Relaxed structures from a DFT study of interstitial Cl in amorphous In-Ga-Zn oxide (In:Ga:Zn = 10:1:1)

They can include metastable forms and reference structures, such as a clean host or a free molecule. Learned potentials proposed many of the starting structures, and made any amorphous part.

A periodic cell (ClGa6In60O105Zn6, charge -1), relaxed in r2SCAN:
178
Lattice="13.3438 0 0 0 13.3438 0 0 0 13.3438" pbc="T T T"
In 8.349 6.897 0.141
O 6.385 9.361 0.147
O 6.043 0.902 0.153
O 3.345 1.585 0.18
In 11.941 1.466 0.289
O 0.434 2.569 0.324
O 4.2 5.906 0.303
O 9.244 8.946 0.411
Ga 11.101 9.27 0.412
In 3.38 3.843 0.575
O 6.951 5.326 0.578
O 8.14 12.042 0.61
O 4.038 11.844 0.737
O 1.218 10.664 0.773
O 11.488 11.075 0.839
In 6.7 2.995 1.072
O 12.892 5.135 1.087
Ga 1.778 8.945 1.241
O 10.796 2.932 1.251
In 5.221 10.312 1.549
In 4.722 0.239 1.746
In 11.12 6 1.687
O 11.65 8.094 1.709
O 3.566 9.014 1.654
In 9.939 12.424 1.652
Zn 0.274 3.563 1.934
In 5.362 5.81 2.017
In 13.236 11.715 2.029
O 11.999 0.155 2.11
O 5.069 3.724 2.175
O 9.063 6.797 2.21
O 2.173 4.181 2.3
O 6.272 1.291 2.82
In 9.298 8.786 2.76
O 7.931 3.535 2.886
O 1.347 8.13 2.878
O 9.424 10.832 2.946
O 5.845 11.902 2.887
O 9.178 0.48 3.022
O 3.228 0.995 3.016
In 9.752 2.505 2.954
O 10.504 4.756 3.346
O 3.821 6.428 3.339
In 1.711 6 3.379
O 6.661 6.255 3.544
O 12.601 10.38 3.515
O 5.483 9.089 3.62
O 0.236 2.735 3.674
In 12.72 8.278 3.724
In 3.334 8.71 3.743
O 0.745 12.702 3.749
O 13.016 6.127 3.833
In 7.416 13.144 3.848
In 2.521 2.832 3.94
In 8.543 5.383 3.911
In 12.478 0.814 4.134
In 6.253 2.89 4.173
O 10.729 8.415 4.345
O 3.185 10.758 4.271
Zn 10.668 10.784 4.377
In 2.756 12.924 4.442
In 12.208 4.233 4.456
Ga 6.503 7.814 4.49
O 8.094 8.673 4.607
O 11.004 2.36 4.664
In 5.34 10.937 4.736
O 4.402 3.53 4.869
O 11.571 12.375 5.114
O 2.017 4.795 5.201
In 0.101 11.242 5.344
In 4.059 5.716 5.384
O 2.824 7.503 5.362
O 7.129 1.257 5.512
O 7.503 4.066 5.543
O 7.14 11.81 5.568
O 2.54 1.616 5.671
O 0.266 9.1 5.702
O 4.478 12.68 5.693
O 9.019 6.296 5.789
Ga 9.518 8.216 5.781
O 5.77 7.029 5.998
O 9.857 10.293 6.129
O 12.962 1.102 6.202
O 1.723 12.263 6.273
O 12.359 4.434 6.506
O 4.819 9.953 6.538
In 8.372 2.398 6.782
Zn 0.86 5.158 6.764
In 3.892 2.813 6.851
In 11.45 2.222 6.952
In 1.888 8.249 6.965
In 6.016 13.28 6.988
O 9.859 0.768 7.07
In 6.994 5.508 7.085
In 3.37 11.305 7.133
In 10.758 12.198 7.09
In 1.32 0.814 7.214
O 4.666 4.795 7.214
O 10.582 7.777 7.247
In 8.076 10.693 7.191
In 10.475 5.642 7.353
In 12.287 8.829 7.36
O 12.534 11.043 7.38
O 10 3.543 7.643
O 0.282 7.058 7.57
O 5.444 1.784 7.729
O 7.586 8.782 7.742
In 5.464 8.446 7.765
O 1.994 10.02 8.185
O 7.386 3.53 8.275
O 3.474 7.711 8.261
O 2.601 2.029 8.401
O 7.071 12.105 8.436
O 1.934 5.035 8.476
O 4.369 12.525 8.473
O 8.626 5.924 8.568
O 9.697 11.169 8.675
O 6.112 6.66 8.759
O 12.31 1.871 8.957
In 4.052 5.846 9.009
O 1.248 12.971 9.016
O 11.609 5.521 9.114
In 0.337 11.031 9.24
In 5.792 2.815 9.527
In 0.292 6.088 9.5
O 12.512 9.167 9.452
Ga 8.326 4.429 9.626
In 7.899 7.716 9.643
O 4.917 9.628 9.593
In 3.176 0.318 9.812
In 11.534 3.531 9.894
Zn 8.602 12.215 9.936
In 2.149 3.449 10.006
O 4.144 4.023 10.024
In 2.921 9.09 9.963
In 5.606 11.589 10.035
In 10.59 9.765 10.138
O 12.166 12.159 10.231
Cl 8.899 1.201 10.259
In 13.227 0.648 10.373
O 0.225 4.095 10.409
O 1.689 7.402 10.488
O 9.794 7.901 10.466
O 4.95 1.239 10.609
O 9.768 4.408 10.742
O 7.294 9.531 10.745
O 6.937 4.093 10.767
Zn 10.761 6.32 10.914
O 1.78 1.548 10.961
O 4.487 6.702 11.019
O 1.355 10.261 11.007
O 3.743 12.078 11.092
O 7.141 12.231 11.332
O 9.704 11.149 11.432
O 12.633 6.464 11.483
In 0.151 8.471 11.566
In 5.614 8.561 11.618
O 7.183 6.982 11.716
O 11.659 2.974 11.973
In 5.803 5.306 12.031
O 3.61 9.083 12.066
O 11.809 9.53 12.087
In 11.531 11.949 12.205
O 2.122 4.672 12.34
In 2.798 6.761 12.319
Ga 4.803 1.624 12.358
O 13.229 0.085 12.495
In 13.322 4.513 12.49
In 8.004 10.46 12.566
In 2.785 11.019 12.585
In 8.005 0.359 12.691
O 5.154 3.404 12.763
In 9.814 3.662 12.787
Zn 1.571 1.236 12.895
O 10.33 0.165 13.094
O 10.091 5.74 13.131
O 8.273 2.395 13.234
O 1.256 7.817 13.271

A periodic cell (ClGa6In60O105Zn6, charge -1), relaxed in HSE06:
178
Lattice="13.3438 0 0 0 13.3438 0 0 0 13.3438" pbc="T T T"
In 8.359 6.895 0.148
O 6.37 9.405 0.148
O 6.027 0.928 0.168
O 3.322 1.642 0.171
In 11.934 1.467 0.287
O 0.404 2.576 0.328
O 4.227 5.932 0.329
O 9.24 8.94 0.4
Ga 11.095 9.278 0.406
In 3.392 3.875 0.591
O 6.964 5.334 0.595
O 8.149 12.053 0.582
O 4.051 11.861 0.733
O 1.249 10.685 0.789
O 11.503 11.084 0.812
In 6.711 3.019 1.073
O 12.867 5.132 1.09
O 10.747 2.89 1.234
Ga 1.8 8.965 1.257
In 5.214 10.334 1.557
In 9.935 12.421 1.638
In 11.112 6.003 1.671
O 11.637 8.095 1.705
O 3.586 9.025 1.675
In 4.737 0.238 1.76
Zn 0.305 3.577 1.931
In 5.375 5.809 2.04
In 13.24 11.718 2.031
O 12.011 0.15 2.112
O 5.099 3.732 2.183
O 9.078 6.802 2.206
O 2.197 4.184 2.326
In 9.326 8.775 2.756
O 6.263 1.285 2.857
O 7.947 3.514 2.909
O 1.374 8.121 2.881
O 9.472 10.807 2.907
O 5.851 11.897 2.897
O 9.158 0.455 3.018
O 3.242 0.977 3.021
In 9.757 2.472 2.955
O 10.521 4.748 3.314
In 1.732 5.998 3.407
O 3.837 6.42 3.366
O 6.695 6.258 3.536
O 12.651 10.372 3.504
O 0.244 2.751 3.675
In 12.748 8.275 3.712
O 5.5 9.078 3.662
In 3.359 8.706 3.754
O 0.754 12.704 3.751
In 2.529 2.815 3.939
In 8.564 5.367 3.901
O 13.047 6.13 3.851
In 7.404 13.152 3.872
In 12.499 0.814 4.135
In 6.262 2.895 4.183
O 3.22 10.766 4.214
O 10.771 8.472 4.336
In 12.199 4.232 4.443
Zn 10.682 10.777 4.37
In 2.768 12.896 4.428
Ga 6.526 7.797 4.506
O 11.017 2.344 4.638
O 8.131 8.635 4.607
In 5.336 10.931 4.747
O 4.409 3.522 4.874
O 11.6 12.366 5.112
O 2.039 4.805 5.217
In 0.102 11.232 5.341
In 4.053 5.716 5.403
O 2.844 7.519 5.379
O 7.134 1.26 5.54
O 7.485 4.078 5.564
O 7.126 11.807 5.568
O 2.551 1.602 5.654
O 9.146 6.268 5.72
Ga 9.57 8.171 5.742
O 0.269 9.099 5.712
O 4.471 12.661 5.717
O 5.786 7 6.005
O 9.842 10.334 6.124
O 12.979 1.134 6.2
O 1.736 12.232 6.257
O 12.347 4.443 6.48
O 4.77 9.93 6.53
In 8.383 2.394 6.784
In 3.895 2.794 6.831
Zn 0.836 5.167 6.751
In 11.452 2.208 6.96
In 1.891 8.252 6.971
In 6.007 13.279 6.996
O 9.882 0.753 7.07
In 6.916 5.452 7.122
In 10.75 12.173 7.074
In 1.334 0.776 7.179
O 4.656 4.783 7.229
O 10.594 7.782 7.237
In 8.076 10.684 7.193
In 3.372 11.302 7.159
In 10.467 5.629 7.342
In 12.294 8.828 7.365
O 12.533 11.037 7.378
O 9.995 3.533 7.587
O 0.289 7.077 7.59
O 5.416 1.771 7.744
In 5.437 8.444 7.768
O 7.533 8.807 7.772
O 1.997 10.011 8.191
O 7.381 3.48 8.292
O 3.462 7.695 8.277
O 2.588 2.004 8.357
O 7.052 12.092 8.423
O 1.903 5.037 8.463
O 8.584 5.904 8.527
O 4.359 12.522 8.49
O 9.692 11.156 8.677
O 6.085 6.663 8.768
O 12.296 1.893 8.979
In 4.04 5.847 9.036
O 1.245 12.961 8.996
O 11.612 5.503 9.098
In 0.334 11.019 9.239
O 12.499 9.177 9.447
In 5.752 2.825 9.529
In 0.293 6.098 9.507
Ga 8.306 4.424 9.619
In 7.871 7.719 9.632
O 4.894 9.633 9.589
In 3.171 0.311 9.818
In 2.107 3.416 9.902
In 11.552 3.547 9.925
Zn 8.593 12.205 9.93
O 4.083 4.01 9.997
In 2.914 9.082 9.975
In 5.596 11.576 10.034
In 10.587 9.758 10.14
O 12.179 12.144 10.237
In 13.221 0.629 10.345
Cl 8.903 1.179 10.29
O 0.246 4.116 10.433
O 9.773 7.897 10.408
O 1.689 7.4 10.507
O 4.915 1.272 10.629
O 6.882 4.141 10.728
O 9.75 4.397 10.724
O 7.269 9.517 10.761
O 1.764 1.549 10.916
Zn 10.758 6.331 10.877
O 4.481 6.696 11.048
O 1.359 10.254 11.003
O 3.738 12.083 11.095
O 7.125 12.229 11.321
O 9.704 11.132 11.432
O 12.625 6.475 11.466
In 0.158 8.474 11.578
In 5.61 8.563 11.644
O 7.178 6.997 11.743
O 11.655 3.022 11.988
In 5.816 5.329 12.063
O 3.62 9.098 12.067
O 11.803 9.499 12.081
In 11.512 11.968 12.195
In 2.8 6.764 12.348
Ga 4.788 1.662 12.377
O 2.098 4.73 12.448
O 13.2 0.121 12.458
In 13.323 4.535 12.505
In 7.995 10.463 12.56
In 2.801 11.02 12.585
In 7.978 0.365 12.687
O 5.158 3.436 12.777
In 9.805 3.658 12.783
Zn 1.555 1.295 12.856
O 10.331 0.166 13.1
O 10.073 5.725 13.134
O 8.242 2.41 13.199
O 1.278 7.855 13.274
